Relaxed surfaces of DyFeO3 (Pnma)

Miller indices refer to the conventional cell with roughly a = 5.6 Å, b = 7.6 Å, c = 5.3 Å. A slab's termination, or an adsorbate's site, needn't be the most stable one. Unless it was free, the lattice is the bulk crystal's, which may come from another functional.

A (100) slab with CH3 added as an adsorbate (CDy8Fe8H3O24, net moment 1 μB), relaxed in r2SCAN with the first 28 atoms held:
44
Lattice="5.2554 0 0 0 7.5873 0 0 0 25.9234" pbc="T T F"
O 1.76 3.946 6.665
O 1.76 7.435 6.665
O 4.706 5.691 7.209
Dy 2.48 1.897 7.287
O 0.331 1.897 7.625
Fe 0.114 3.935 7.596
Fe 0.114 7.446 7.596
Dy 2.592 5.691 7.772
O 3.668 0.417 8.603
O 3.668 3.376 8.603
O 0.98 4.238 9.287
O 0.98 7.144 9.287
Dy 5.084 1.897 9.882
O 3.227 5.691 10.044
Fe 2.638 3.831 10.278
Fe 2.638 7.55 10.278
O 2.03 1.897 10.417
Dy 0.081 5.691 10.795
O 4.223 0.432 11.409
O 4.223 3.362 11.409
O 1.595 4.225 12.015
O 1.595 7.156 12.015
Dy 2.708 1.897 12.628
O 4.658 5.691 13.007
Fe 0.01 0.038 13.146
Fe 0.01 3.756 13.146
O 0.599 1.897 13.38
Dy 2.456 5.691 13.541
O 3.632 0.482 14.173
O 3.618 3.363 14.162
O 1.052 4.172 14.843
O 0.956 7.137 14.802
Dy 5.202 1.893 15.573
O 2.974 5.729 15.835
Fe 2.628 0.122 15.892
Fe 2.732 3.622 15.86
Dy 5.117 5.623 16.063
O 2.046 1.889 16.288
O 4.399 3.6 16.778
O 4.569 0.161 17.029
C 4.374 0.439 18.411
H 3.81 1.367 18.542
H 0.081 0.55 18.922
H 3.817 7.215 18.898

A (100) slab with CH3 added as an adsorbate (CDy8Fe8H3O24, net moment 1 μB), relaxed in r2SCAN with the first 28 atoms held:
44
Lattice="5.2554 0 0 0 7.5873 0 0 0 25.9234" pbc="T T F"
O 1.76 3.946 6.665
O 1.76 7.435 6.665
O 4.706 5.691 7.209
Dy 2.48 1.897 7.287
O 0.331 1.897 7.625
Fe 0.114 3.935 7.596
Fe 0.114 7.446 7.596
Dy 2.592 5.691 7.772
O 3.668 0.417 8.603
O 3.668 3.376 8.603
O 0.98 4.238 9.287
O 0.98 7.144 9.287
Dy 5.084 1.897 9.882
O 3.227 5.691 10.044
Fe 2.638 3.831 10.278
Fe 2.638 7.55 10.278
O 2.03 1.897 10.417
Dy 0.081 5.691 10.795
O 4.223 0.432 11.409
O 4.223 3.362 11.409
O 1.595 4.225 12.015
O 1.595 7.156 12.015
Dy 2.708 1.897 12.628
O 4.658 5.691 13.007
Fe 0.01 0.038 13.146
Fe 0.01 3.756 13.146
O 0.599 1.897 13.38
Dy 2.456 5.691 13.541
O 3.626 3.315 14.132
O 3.576 0.434 14.175
O 1.031 4.228 14.814
O 1.052 7.175 14.869
Dy 5.178 1.898 15.606
O 3.059 5.617 15.697
Fe 2.758 3.656 15.811
Fe 2.658 0.107 15.938
O 2.046 1.939 16.169
Dy 5.153 5.667 16.165
O 4.28 0.168 16.743
O 4.4 3.617 16.776
C 1.849 7.168 17.762
H 0.793 7.444 17.818
H 2.067 6.112 17.94
H 2.423 0.194 18.447

A (100) slab with CH3 added as an adsorbate (CDy8Fe8H3O24, net moment 1 μB), relaxed in HSE06+D4 with the first 28 atoms held:
44
Lattice="5.2554 0 0 0 7.5873 0 0 0 25.9234" pbc="T T F"
O 1.76 3.946 6.665
O 1.76 7.435 6.665
O 4.706 5.691 7.209
Dy 2.48 1.897 7.287
O 0.331 1.897 7.625
Fe 0.114 3.935 7.596
Fe 0.114 7.446 7.596
Dy 2.592 5.691 7.772
O 3.668 0.417 8.603
O 3.668 3.376 8.603
O 0.98 4.238 9.287
O 0.98 7.144 9.287
Dy 5.084 1.897 9.882
O 3.227 5.691 10.044
Fe 2.638 3.831 10.278
Fe 2.638 7.55 10.278
O 2.03 1.897 10.417
Dy 0.081 5.691 10.795
O 4.223 0.432 11.409
O 4.223 3.362 11.409
O 1.595 4.225 12.015
O 1.595 7.156 12.015
Dy 2.708 1.897 12.628
O 4.658 5.691 13.007
Fe 0.01 0.038 13.146
Fe 0.01 3.756 13.146
O 0.599 1.897 13.38
Dy 2.456 5.691 13.541
O 3.614 3.364 14.141
O 3.642 0.49 14.158
O 1.058 4.181 14.812
O 0.953 7.126 14.785
Dy 5.214 1.88 15.565
Fe 2.741 3.626 15.832
O 2.976 5.701 15.818
Fe 2.63 0.121 15.897
Dy 5.113 5.619 16.026
O 2.036 1.921 16.274
O 4.405 3.593 16.74
O 4.603 0.141 17.022
C 4.422 0.423 18.393
H 3.869 1.358 18.53
H 0.131 0.527 18.902
H 3.861 7.21 18.891
